Crystal record: Lu6AlGaN2 (Fm-3m)

This crystal was built from Sc3GaN (Pm-3m; itself a constructed crystal) by replacing 50% of the Ga by Al in an ordered pattern, then replacing Sc by Lu.

The geometry is from r2SCAN (our DFT code, 500 eV cutoff) under symmetry constraints. Values from the hybrid HSE06 (our DFT code) and PBEsol (our DFT code) follow a separate relaxation.

Computing times, on virtual CPUs of a shared AMD EPYC server
Method | k-points | One run
r2SCAN (our DFT code) | 7×7×7 | 55 s on 1 CPU
r2SCAN (VASP) | 7×7×7 | not given
PBEsol (our DFT code) | 7×7×7 | 34 s on 1 CPU
r2SCAN (our DFT code, second run) | 7×7×7 | 38 s on 1 CPU
rMS-RPBEl (VASP) | 7×7×7 | not given
HSE06 (our DFT code) | 7×7×7 | 39 s on 16 CPUs
One run is the wall time to compute the 10-atom cell from scratch, at fixed geometry with those k-points, plus any analysis of its bands, orbitals and charges, which differs between methods.

HSE06 tends to make a metal's bands too wide and its moments too large, so a GGA is often nearer to measurement. The density of states is a broadened average over interpolated bands, and can be 20% or more from the value at the Fermi level itself.

The crystal is cubic (Fm-3m). Its primitive cell in extended XYZ format, in Å:
10
Lattice="4.5935 0 4.5935 0 4.5935 4.5935 -4.5935 0 4.5935" pbc="T T T"
N -2.297 2.297 6.89
N 2.297 2.297 6.89
Lu 0 2.297 2.297
Lu 0 2.297 6.89
Lu 2.297 0 2.297
Lu -2.297 0 2.297
Lu -2.297 2.297 4.594
Lu 2.297 2.297 4.594
Al 0 0 0
Ga 0 0 4.594

At 0 K, r2SCAN finds no imaginary vibration at the zone centre.

Property | Method and value
Formation energy (eV/atom) | r2SCAN gives −1.102, HSE06 gives −1.018, PBEsol gives −1.027
Volume per atom (Å³) | r2SCAN gives 19.39, HSE06 gives 19.76, PBEsol gives 18.98
Bulk modulus (GPa) | HSE06 gives 103, PBEsol gives 107
Density of states at E_F (states/eV per atom) | r2SCAN gives 0.37, HSE06 gives 0.34, PBEsol gives 0.36
Shear modulus (GPa) | HSE06 gives 81, PBEsol gives 81
Debye temperature from elasticity (K) | HSE06 gives 347, PBEsol gives 345

It has no band gap in r2SCAN, and the states at the Fermi level are mainly Lu d. It has none in HSE06 either.